Relaxed structures from a DFT study of these cases:
- an O vacancy with added N near the interface of amorphous Al2O3 on amorphous InGaZnO4
- an O vacancy near the interface of amorphous Al2O3 on amorphous InGaZnO4

They can include metastable forms and reference structures, such as a clean host or a free molecule. Learned potentials proposed many of the starting structures, and made any amorphous part.

A periodic cell (Al52Ga20In20NO157Zn20, net moment 1 μB), relaxed in r2SCAN:
270
Lattice="11 0 0 0 11 0 0 0 25.6374" pbc="T T T"
Ga 8.282 3.805 0.27
O 7.497 9.51 0.267
In 2.539 3.965 0.436
O 0.032 10.193 0.474
O 5.752 7.127 0.589
Zn 6.933 0.297 0.712
Zn 3.538 0.577 0.698
O 5.872 3.248 1.14
Ga 5.685 5.264 1.064
O 9.051 5.364 1.074
In 3.675 7.524 1.069
O 1.523 7.709 1.094
In 9.331 9.147 1.127
O 3.836 5.37 1.296
In 10.957 6.315 1.43
O 3.341 9.822 1.545
O 3.179 2.268 1.636
O 9.003 2.733 1.596
Zn 10.863 3.146 1.635
Zn 1.434 9.594 1.623
O 0.436 1.293 1.787
O 0.989 4.594 2.159
O 5.767 0.337 2.349
O 8.754 10.725 2.483
Ga 5.709 2.167 2.563
O 9.547 7.6 2.679
O 6.388 5.583 2.855
Zn 8.404 5.834 2.945
Ga 10.399 0.395 2.995
O 4.32 7.729 3.085
Ga 2.797 2.082 3.402
O 0.396 9.798 3.439
Zn 8.796 2.886 3.521
In 4.254 9.929 3.451
O 0.969 6.793 3.677
O 7.084 2.142 3.819
O 4.548 2.762 3.9
Zn 4.967 4.759 3.981
Ga 1.343 4.939 3.984
Ga 10.688 8.116 4.048
O 2.905 0.422 4.126
In 7.364 10.972 4.14
O 9.312 4.579 4.24
Zn 2.828 7.196 4.211
O 1.609 3.072 4.345
In 6.029 7.379 4.33
O 10.077 1.503 4.461
O 5.998 9.447 4.458
O 3.18 5.276 4.568
Zn 1.587 10.269 4.978
O 7.897 6.936 5.077
O 2.925 8.884 5.1
Ga 5.701 2.466 5.484
O 6.146 4.282 5.536
O 8.745 10.062 5.477
Zn 0.096 2.991 5.638
O 0.831 4.956 5.885
O 10.67 8.199 5.851
O 6.597 0.949 5.955
In 8.26 5.016 5.97
O 5.037 6.871 6.139
In 9.749 0.575 6.443
In 2.777 4.082 6.377
O 4.126 2.358 6.581
In 8.653 8.269 6.648
O 0.819 10.79 6.701
Zn 0.274 6.556 6.764
In 3.832 8.33 6.92
O 9.699 2.658 7.005
Zn 2.705 0.967 7.092
O 1.466 2.564 7.154
O 4.12 10.433 7.293
Zn 5.627 5.427 7.372
O 9.401 6.315 7.404
O 1.736 7.701 7.608
In 6.326 10.851 7.664
O 7.404 4.451 7.797
O 7.021 8.85 7.834
Ga 0.783 9.31 7.841
O 3.978 4.538 8.026
O 8.425 0.431 8.114
In 8.063 2.561 8.487
Ga 4.392 2.737 8.54
O 6.054 1.892 8.645
O 10.095 9.057 8.611
In 0.231 3.057 8.796
Zn 8.516 5.519 9.033
O 4.161 8.359 9.035
O 3.288 1.202 9.114
Ga 3.84 10.257 9.197
O 5.906 6.136 9.267
O 1.917 9.791 9.316
O 10.921 1.137 9.558
O 9.41 3.802 9.627
Zn 2.246 7.649 9.582
In 6.263 8.17 9.669
O 5.65 10.418 9.815
In 9.339 10.909 9.949
O 1.707 3.896 9.98
Zn 1.611 0.519 10.139
Ga 9.978 7.898 10.123
O 8.311 7.068 10.226
Ga 4.681 5.293 10.335
O 4.542 3.425 10.367
O 0.489 6.935 10.366
Zn 6.085 1.284 10.557
O 8.045 1.477 10.576
O 3.194 6.429 10.756
Ga 2.883 2.991 11.167
O 9.766 9.371 11.288
In 1.25 5.345 11.569
O 2.176 1.397 11.72
In 9.177 2.821 11.685
O 3.366 9.363 11.843
O 5.883 8.494 11.948
O 5.435 5.93 12.01
Zn 7.522 6.255 11.956
Ga 4.216 7.513 11.981
O 10.948 3.699 12.145
O 5.218 1.228 12.252
O 8.13 4.512 12.388
Zn 4.996 10.332 12.379
O 2.86 4.236 12.496
O 10.144 1.122 12.797
Ga 0.968 1.284 13.095
Ga 9.799 8.904 13.077
O 8.296 7.729 13.19
Ga 2.281 9.12 13.341
Zn 4.357 4.888 13.429
O 0.553 8.249 13.414
O 3.263 7.34 13.516
Ga 5.931 2.033 13.707
O 0.637 5.567 13.655
O 7.789 2.179 13.798
Ga 6.692 8.427 13.758
Al 0.007 3.97 13.893
O 5.88 3.84 14.014
O 1.514 10.752 13.95
Al 7.768 4.051 14.054
O 6.255 10.182 14.061
O 1.032 2.615 14.342
Al 0.671 6.95 14.647
O 9.488 9.907 14.56
In 9.304 1.036 14.791
O 9.488 3.852 14.83
O 7.477 5.562 15.034
O 3.097 9.215 15.119
O 5.747 7.596 15.212
Al 3.66 7.493 15.331
O 5.329 1.434 15.394
O 4.144 5.678 15.351
O 10.217 7.205 15.591
Al 1.937 10.418 15.694
Al 6.199 10.91 15.673
Al 5.845 5.656 15.831
O 1.989 6.745 15.755
O 3.077 3.38 15.875
Al 9.83 8.948 16.018
Al 1.393 2.508 16.116
Al 2.496 5.036 16.128
Al 8.661 6.452 16.052
O 7.846 0.251 16.237
O 2.237 0.986 16.336
O 10.536 1.856 16.396
Al 4.596 2.724 16.449
O 0.707 4.241 16.409
O 8.204 8.214 16.354
O 0.441 9.653 16.408
Al 9.85 3.544 16.677
O 5.757 4.066 16.788
O 5.536 9.735 16.794
Al 6.524 8.202 16.925
O 8.089 2.748 17.209
O 8.928 5.1 17.196
O 3.98 7.661 17.287
O 6.658 6.373 17.361
Al 7.303 4.252 17.622
O 2.713 10.134 17.71
Al 7.926 1.103 17.791
O 2.608 5.209 17.895
Al 4.197 9.306 17.852
O 4.29 1.886 17.959
O 1.526 2.513 18.144
Al 0.966 9.555 18.127
Al 2.624 1.015 18.189
Al 2.767 6.878 18.343
Al 1.133 4.303 18.496
O 10.273 3.45 18.555
O 1.376 7.908 18.557
O 10.201 9.066 18.643
O 6.501 0.496 18.663
O 6.784 8.484 18.705
O 9.346 0.79 18.796
Al 10.903 1.777 18.789
O 0.865 0.173 18.905
O 0.094 5.713 18.868
Al 7.216 6.767 19.127
Al 9.455 5.003 19.238
O 7.486 4.664 19.331
Al 10.696 7.398 19.279
O 8.941 6.787 19.356
Al 5.112 1.445 19.494
O 4.584 9.309 19.626
Al 9.515 10.287 19.724
Al 6.411 9.932 19.797
O 3.342 0.811 19.928
O 3.485 6.755 19.956
O 1.839 4.259 20.304
O 5.965 6.337 20.309
O 6.003 2.733 20.456
O 8.008 10.19 20.543
O 0.445 1.872 20.575
Al 6.151 4.569 20.746
Al 4.897 7.729 20.731
Al 0.998 0.146 20.79
O 2.058 9.684 20.839
O 5.565 0.283 20.904
O 9.766 4.702 21.005
Al 2.969 5.442 20.998
O 0.127 7.413 21.003
Al 3.761 10.37 21.004
O 10.463 10.331 21.17
O 6.273 8.716 21.445
Al 1.333 3.035 21.482
O 4.38 4.507 21.555
Al 6.577 1.577 21.825
Al 0.118 5.749 21.809
Al 1.69 8.126 21.762
O 3.69 8.326 21.98
O 1.917 6.287 22.147
O 8.268 2.231 22.216
Al 7.617 9.603 22.157
Al 8.804 3.987 22.291
O 7.217 4.79 22.251
O 2.705 2.429 22.485
O 1.085 0.307 22.606
O 0.555 4.06 22.653
O 3.869 10.923 22.824
Al 4.155 3.357 22.884
O 6.969 0.061 23.033
O 9.095 9.112 23.042
Al 10.693 10.163 22.973
O 5.625 2.393 23.116
O 10.046 5.98 23.265
O 0.799 8.641 23.347
Al 2.488 0.873 23.367
O 5.127 6.389 23.384
Al 6.661 5.738 23.647
Al 4.249 7.836 23.559
Al 9.348 7.507 23.793
Al 5.351 10.788 23.785
Al 8.735 1.738 23.881
O 9.289 3.59 24.111
O 7.631 7.162 24.136
O 10.077 0.651 24.203
O 5.38 9.072 24.248
Al 0 4.386 24.273
O 4.07 3.508 24.65
O 2.972 7.726 24.703
Al 1.197 7.537 24.843
O 2.084 0.751 25.041
Al 5.713 2.64 24.994
O 6.726 4.624 25.062
O 1.001 5.634 25.122
O 5.187 0.819 25.234
O 7.508 1.964 25.154
Al 6.612 8.204 25.184
O 0.603 3.012 25.368
N 10.249 7.745 25.389
Al 0.388 0.928 25.582

A periodic cell (Al52Ga20In20NO157Zn20, charge +4, net moment 1 μB), relaxed in r2SCAN:
270
Lattice="11 0 0 0 11 0 0 0 25.6374" pbc="T T T"
Ga 8.462 3.675 0.163
O 0.44 7.642 0.192
O 7.457 9.455 0.194
In 2.729 3.907 0.545
Zn 6.764 0.178 0.628
Zn 3.719 0.423 0.749
O 5.991 7.161 0.794
O 9.031 5.282 1.024
Ga 5.811 5.214 1.129
In 3.917 7.537 1.114
O 5.752 3.158 1.186
O 3.938 5.433 1.282
In 0.028 5.862 1.267
O 0.26 0.623 1.549
Zn 0.133 2.639 1.523
O 9.204 2.607 1.491
In 8.782 8.743 1.549
O 3.255 9.586 1.52
O 2.896 2.044 1.584
O 5.413 0.274 2.098
Zn 1.645 10.324 2.146
O 0.993 4.208 2.218
Ga 5.815 2.013 2.581
O 9.556 7.26 2.717
O 8.614 10.452 2.684
O 6.436 5.45 2.922
Zn 8.433 5.553 2.923
Ga 10.252 0.146 3.09
O 4.439 7.671 3.142
O 1.164 6.629 3.296
Ga 2.865 1.948 3.438
Zn 8.866 2.746 3.409
O 0.325 9.595 3.432
In 4.333 9.813 3.502
O 7.197 1.855 3.743
O 2.667 0.147 3.793
O 4.598 2.544 3.898
Ga 10.841 7.794 3.933
Ga 1.383 4.758 3.955
Zn 5.036 4.624 4.057
O 9.298 4.41 4.248
O 10.128 1.452 4.311
Zn 2.962 7.035 4.269
In 6.141 7.317 4.409
O 6.156 9.417 4.388
O 1.718 2.891 4.454
O 3.217 5.123 4.507
In 7.588 10.911 4.557
O 3.008 8.767 5.109
Zn 1.488 9.948 5.061
O 7.966 6.878 5.192
Ga 5.638 2.332 5.605
Zn 0.056 2.691 5.623
O 6.177 4.097 5.561
O 10.829 8.003 5.705
O 0.82 4.865 5.775
O 8.996 10.115 5.859
In 8.335 4.918 5.997
O 6.606 0.895 6.123
O 5.034 6.738 6.112
In 2.716 3.933 6.342
O 4.03 2.189 6.562
In 8.805 8.179 6.74
Zn 0.369 6.438 6.781
O 1 10.635 6.792
In 3.944 8.237 6.987
O 9.661 2.491 7.079
In 9.944 0.366 7.229
Zn 2.683 0.811 7.179
O 1.399 2.47 7.187
Zn 5.636 5.322 7.402
O 9.515 6.199 7.414
O 4.169 10.303 7.418
O 1.861 7.55 7.617
O 7.437 4.442 7.812
O 7.015 8.752 7.807
O 3.949 4.429 7.946
Ga 0.933 9.14 7.924
In 6.344 10.782 7.862
Ga 4.305 2.67 8.54
O 10.181 8.906 8.456
O 8.321 0.35 8.565
O 5.982 1.887 8.647
In 8.001 2.553 8.566
In 0.202 3.062 8.801
Zn 8.559 5.525 9.046
O 3.261 1.128 9.12
O 4.211 8.234 9.124
O 10.84 0.976 9.286
O 5.914 6.036 9.292
O 1.943 9.68 9.413
Ga 3.846 10.12 9.361
Zn 2.282 7.488 9.606
O 9.434 3.825 9.66
In 6.334 8.082 9.671
Zn 1.552 0.495 10.01
O 1.627 3.929 10.016
O 5.635 10.392 9.958
Ga 9.992 7.969 10.104
O 8.329 7.093 10.214
O 4.478 3.382 10.377
Ga 4.71 5.237 10.399
O 0.476 6.947 10.371
In 9.275 0.239 10.543
Zn 5.936 1.43 10.582
O 7.864 1.804 10.708
O 3.19 6.33 10.821
Ga 2.81 3.015 11.169
O 9.745 9.38 11.309
O 2.054 1.417 11.582
In 1.174 5.366 11.627
In 9.116 3.088 11.742
O 3.469 9.348 11.749
Zn 7.527 6.42 12.006
Ga 4.256 7.483 11.983
O 5.972 8.393 11.993
O 5.416 5.876 12.06
O 5.158 1.227 12.291
O 10.948 3.708 12.315
Zn 5.122 10.304 12.297
O 10.053 1.043 12.437
O 8.106 4.703 12.493
O 2.801 4.194 12.57
Ga 0.848 1.274 12.925
Ga 9.837 8.971 13.132
Ga 2.33 9.151 13.232
O 8.356 7.791 13.292
O 0.582 8.315 13.38
Zn 4.339 4.852 13.456
O 3.252 7.395 13.49
Ga 5.973 2.03 13.679
O 0.601 5.653 13.66
O 7.841 2.243 13.758
Ga 6.735 8.466 13.83
O 1.526 10.784 13.77
O 5.872 3.83 14.049
O 6.312 10.228 14.048
Al 0.033 4.048 14.118
Al 7.721 4.129 14.117
O 0.69 2.373 14.359
Al 0.683 7.054 14.637
O 9.546 10.037 14.604
In 9.344 1.152 14.805
O 9.4 3.895 14.896
O 3.14 9.311 15.043
O 7.437 5.64 15.089
O 4.122 5.74 15.321
Al 3.654 7.576 15.297
O 5.733 7.655 15.252
O 5.352 1.483 15.37
Al 1.937 10.51 15.498
O 10.25 7.323 15.612
O 3.052 3.427 15.738
Al 6.221 10.97 15.654
O 1.995 6.841 15.755
Al 5.803 5.769 15.867
O 0.677 4.297 15.995
Al 2.452 5.09 16.037
Al 8.696 6.548 15.994
Al 1.377 2.549 16.053
Al 9.853 9.053 16.112
O 7.851 0.393 16.223
O 2.221 1.027 16.251
Al 4.609 2.829 16.338
O 8.19 8.286 16.325
O 0.53 9.722 16.298
O 10.502 1.954 16.57
Al 9.786 3.667 16.709
O 5.731 4.172 16.798
O 5.583 9.807 16.804
Al 6.537 8.26 16.941
O 8.959 5.264 17.222
O 8.069 2.927 17.273
O 3.975 7.734 17.264
O 6.628 6.434 17.436
Al 7.279 4.458 17.637
O 2.777 10.243 17.73
Al 7.897 1.258 17.758
O 2.495 5.254 17.819
Al 4.22 9.376 17.816
O 4.276 1.996 17.851
O 1.546 2.631 18.015
Al 1.046 9.649 17.991
Al 2.642 1.108 18.07
Al 2.737 6.928 18.261
O 10.161 9.138 18.388
O 10.34 3.611 18.546
O 1.369 8.003 18.521
O 6.483 0.634 18.644
Al 10.877 1.847 18.574
Al 1.207 4.319 18.676
O 6.792 8.568 18.724
O 0.862 0.253 18.766
O 9.306 0.894 18.754
O 0.184 5.777 19.076
Al 7.249 6.862 19.166
Al 10.712 7.505 19.207
Al 9.477 5.099 19.335
Al 5.089 1.62 19.382
O 7.522 4.815 19.38
O 8.991 6.904 19.391
Al 9.49 10.339 19.542
O 4.601 9.429 19.619
Al 6.413 10.066 19.737
O 3.345 0.997 19.854
O 3.506 6.798 19.871
O 2.034 4.191 20.311
O 0.476 1.965 20.412
O 5.928 2.928 20.38
O 6 6.473 20.392
O 8.027 10.225 20.47
Al 1.02 0.245 20.617
Al 4.873 7.842 20.687
Al 6.18 4.724 20.797
O 2.153 9.811 20.796
O 5.584 0.446 20.878
O 10.522 10.326 20.933
Al 3.795 10.59 20.872
Al 3.017 5.505 20.972
O 0.163 7.555 20.958
O 9.739 4.799 21.122
Al 1.39 2.991 21.459
O 6.192 8.86 21.484
Al 6.518 1.794 21.669
O 4.417 4.683 21.722
Al 1.771 8.217 21.672
Al 0.103 5.81 21.943
O 1.861 6.343 22.008
O 3.66 8.162 22.022
Al 7.647 9.602 22.062
O 8.211 2.229 22.179
O 7.229 4.813 22.326
Al 8.813 3.941 22.356
O 0.986 0.511 22.462
O 2.734 2.403 22.558
O 0.605 4.04 22.615
Al 10.643 10.246 22.703
O 3.857 10.899 22.715
Al 4.157 3.386 22.913
O 9.141 9.118 22.875
O 7.087 0.057 23.067
O 5.631 2.404 23.078
O 0.902 8.929 23.148
Al 2.443 0.773 23.309
O 10.262 6.273 23.384
Al 4.249 7.909 23.621
Al 5.362 10.835 23.646
Al 8.364 1.264 23.707
Al 6.812 5.732 23.779
O 5.347 6.62 23.866
Al 9.473 7.685 23.852
O 9.897 0.454 23.999
O 9.373 3.686 24.095
O 5.375 9.17 24.243
Al 0.175 3.846 24.279
O 7.823 7.158 24.253
O 4.13 3.522 24.672
Al 1.557 8.998 24.787
O 3.003 8.004 24.872
O 1.978 10.96 24.882
Al 5.746 2.663 25.005
O 5.125 0.838 25.098
O 7.492 1.893 25.131
O 6.783 4.533 25.131
Al 6.552 8.112 25.066
O 0.593 2.342 25.161
Al 0.214 0.607 25.296
O 1.095 4.917 25.324
O 0.005 9.698 25.504
N 10.284 8.447 25.564

A periodic cell (Al52Ga20In20NO157Zn20, charge +3, net moment 2 μB), relaxed in r2SCAN:
270
Lattice="11 0 0 0 11 0 0 0 25.6374" pbc="T T T"
O 7.661 9.456 0.158
O 0.228 9.864 0.235
O 9.496 6.294 0.265
In 2.721 3.965 0.451
O 5.918 7.264 0.602
Zn 3.496 0.538 0.733
O 1.522 7.811 0.943
Zn 6.512 10.728 0.871
In 3.818 7.626 1.013
O 5.875 3.191 1.103
Ga 5.825 5.365 1.074
O 3.958 5.481 1.227
In 9.417 9.159 1.209
Zn 10.974 3.013 1.393
O 0.053 1.072 1.544
O 9.156 3.761 1.52
In 0.458 6.156 1.475
O 3.023 2.217 1.622
O 3.368 9.772 1.591
Zn 1.502 9.639 1.856
O 5.516 0.332 2.31
O 1.059 4.351 2.283
Ga 5.922 2.112 2.546
O 9.764 7.429 2.562
O 8.835 10.489 2.668
O 6.53 5.586 2.847
Ga 10.41 0.359 3.108
O 4.453 7.745 3.077
Zn 8.478 5.972 3.259
Zn 8.947 2.997 3.396
O 7.418 1.917 3.542
Ga 2.959 2.058 3.452
O 1.183 6.711 3.549
O 0.44 9.742 3.462
In 4.34 9.913 3.537
O 4.731 2.68 3.877
Zn 5.118 4.729 4.013
Ga 1.444 4.817 4.05
Ga 10.849 7.961 3.998
O 2.892 0.347 4.056
O 10.16 1.636 4.344
O 9.403 4.607 4.305
Zn 3.029 7.103 4.258
In 6.117 7.432 4.386
O 6.177 9.498 4.439
In 7.63 10.989 4.427
O 1.806 2.982 4.493
O 3.297 5.196 4.558
Zn 1.66 10.187 5.026
O 7.995 6.924 5.065
O 3.033 8.822 5.112
O 6.272 4.18 5.515
Ga 5.651 2.438 5.613
Zn 0.124 2.793 5.654
O 10.752 8.064 5.764
O 8.976 10.193 5.81
O 0.867 4.9 5.872
O 6.657 0.998 6.02
In 8.344 4.939 6.048
O 5.097 6.811 6.126
In 2.768 4.01 6.402
O 4.078 2.285 6.588
In 8.783 8.26 6.728
Zn 0.329 6.484 6.801
O 0.994 10.693 6.762
In 3.934 8.28 6.974
In 9.954 0.458 7.14
Zn 2.716 0.879 7.14
O 9.679 2.592 7.087
O 1.441 2.508 7.202
Zn 5.654 5.415 7.437
O 9.453 6.256 7.418
O 4.194 10.37 7.351
O 1.847 7.585 7.593
O 7.409 4.46 7.843
O 7.01 8.791 7.78
In 6.366 10.834 7.753
Ga 0.916 9.181 7.867
O 3.998 4.489 8.009
O 10.179 8.924 8.444
O 8.34 0.385 8.489
O 5.997 1.892 8.636
In 8.007 2.575 8.575
Ga 4.336 2.707 8.581
In 0.21 3.086 8.808
O 3.28 1.149 9.109
Zn 8.525 5.544 9.072
O 4.204 8.289 9.086
O 10.853 0.998 9.245
O 5.916 6.097 9.32
Ga 3.863 10.18 9.276
O 1.953 9.714 9.354
Zn 2.265 7.54 9.599
O 9.435 3.851 9.665
In 6.316 8.153 9.673
O 5.655 10.405 9.891
Zn 1.559 0.511 9.991
O 1.664 3.896 10.014
Ga 9.99 7.945 10.061
O 8.309 7.114 10.213
O 0.464 6.915 10.337
O 4.486 3.394 10.407
Ga 4.691 5.26 10.387
In 9.296 0.221 10.472
Zn 5.966 1.36 10.578
O 7.877 1.779 10.674
O 3.175 6.349 10.795
Ga 2.822 2.984 11.216
O 9.736 9.363 11.251
O 2.073 1.365 11.6
In 1.176 5.324 11.604
In 9.126 3.051 11.728
O 3.395 9.331 11.788
Zn 7.482 6.371 11.983
Ga 4.212 7.482 11.98
O 5.902 8.435 11.976
O 5.399 5.895 12.059
O 5.125 1.211 12.275
O 10.984 3.593 12.281
Zn 5.019 10.302 12.342
O 10.041 0.993 12.381
O 8.093 4.657 12.465
O 2.76 4.164 12.6
Ga 0.824 1.214 12.913
Ga 9.782 8.938 13.053
O 8.288 7.778 13.245
Ga 2.268 9.112 13.264
Zn 4.308 4.844 13.44
O 0.521 8.27 13.35
O 3.211 7.347 13.49
O 0.474 5.598 13.591
Ga 5.911 1.998 13.696
O 7.781 2.177 13.732
Ga 6.663 8.437 13.8
O 1.453 10.728 13.825
O 5.84 3.803 14.027
Al 0.014 3.963 14.078
Al 7.687 4.071 14.077
O 6.234 10.192 14.068
O 0.633 2.275 14.374
O 9.49 10.028 14.509
Al 0.609 6.979 14.576
In 9.306 1.151 14.803
O 9.367 3.776 14.851
O 7.405 5.577 15.059
O 3.033 9.228 15.088
O 5.693 7.592 15.235
O 4.065 5.674 15.34
Al 3.573 7.495 15.302
O 5.309 1.442 15.396
O 10.166 7.275 15.523
Al 1.834 10.423 15.574
O 1.909 6.751 15.698
Al 6.177 10.924 15.676
O 3 3.357 15.794
Al 5.762 5.686 15.835
O 0.624 4.228 15.934
Al 9.769 9.007 15.95
Al 2.374 5.02 16.041
Al 8.634 6.502 15.984
Al 1.333 2.474 16.075
O 7.824 0.327 16.227
O 2.164 0.947 16.297
O 8.15 8.258 16.311
Al 4.545 2.746 16.406
O 0.381 9.665 16.375
O 10.479 1.904 16.598
Al 9.779 3.622 16.677
O 5.689 4.096 16.798
O 5.513 9.739 16.797
Al 6.488 8.202 16.922
O 8.057 2.853 17.242
O 8.941 5.199 17.164
O 3.888 7.653 17.249
O 6.619 6.366 17.391
Al 7.264 4.377 17.592
O 2.652 10.119 17.741
Al 7.859 1.192 17.771
O 2.331 5.22 17.82
Al 4.132 9.302 17.79
O 4.21 1.891 17.911
O 1.508 2.575 18.044
Al 2.559 1.005 18.129
Al 0.91 9.551 18.09
Al 2.685 6.858 18.3
O 10.342 3.619 18.527
O 6.441 0.543 18.64
Al 10.842 1.814 18.587
O 1.274 7.866 18.571
O 6.764 8.477 18.703
O 10.165 9.1 18.665
O 0.806 0.214 18.813
O 9.263 0.889 18.794
Al 1.191 4.239 18.795
Al 7.228 6.773 19.129
O 7.482 4.699 19.336
O 8.975 6.773 19.337
Al 5.025 1.465 19.439
Al 9.432 4.992 19.393
Al 10.66 7.464 19.41
O 0.223 5.656 19.571
O 4.549 9.329 19.571
Al 6.369 9.96 19.735
Al 9.462 10.369 19.658
O 3.559 6.676 19.835
O 3.288 0.817 19.908
O 2.169 4.07 20.312
O 0.468 1.971 20.433
O 5.918 2.774 20.408
O 6.011 6.365 20.369
O 7.965 10.196 20.486
Al 4.875 7.746 20.625
Al 0.968 0.242 20.68
Al 6.14 4.594 20.744
O 1.981 9.723 20.825
O 5.547 0.297 20.894
Al 3.698 10.347 20.945
Al 3.05 5.442 20.991
O 9.573 4.697 21.15
O 10.409 10.49 21.087
O 10.946 7.623 21.157
O 6.211 8.744 21.402
Al 1.433 2.951 21.477
Al 6.535 1.618 21.671
O 4.448 4.566 21.684
Al 0.135 5.738 21.655
Al 1.62 8.169 21.745
O 1.892 6.354 21.937
O 3.666 8.31 21.894
Al 7.602 9.541 22.068
O 8.206 2.138 22.194
O 7.086 4.656 22.324
Al 8.692 3.858 22.362
O 1.02 0.47 22.526
O 2.768 2.38 22.537
O 0.651 4.069 22.532
Al 10.636 10.262 22.823
O 3.831 10.838 22.775
Al 4.215 3.29 22.883
O 9.111 9.116 22.91
O 7.11 0.027 23.05
O 5.566 2.123 23.104
Al 2.476 0.809 23.331
O 10.386 6.076 23.282
O 0.781 8.872 23.335
Al 9.412 7.465 23.407
Al 4.299 8.021 23.496
Al 6.601 5.745 23.628
O 5.086 6.509 23.62
Al 5.37 10.889 23.649
Al 8.39 1.183 23.717
O 7.677 7.166 23.832
O 9.309 3.825 24.049
O 9.937 0.44 24.13
O 5.555 9.168 24.115
Al 0.093 4.264 24.177
O 4.191 3.446 24.649
O 3.09 8.285 24.715
O 2.067 0.46 24.991
O 7.521 1.997 25.045
Al 6.725 8.176 24.996
Al 1.405 8.709 24.976
Al 5.684 2.458 25.058
O 0.472 2.668 25.134
O 5.185 0.693 25.245
O 6.86 4.833 25.163
O 1.131 5.167 25.338
Al 0.322 0.837 25.381
N 9.707 7.414 25.406
Ga 8.261 3.651 25.592
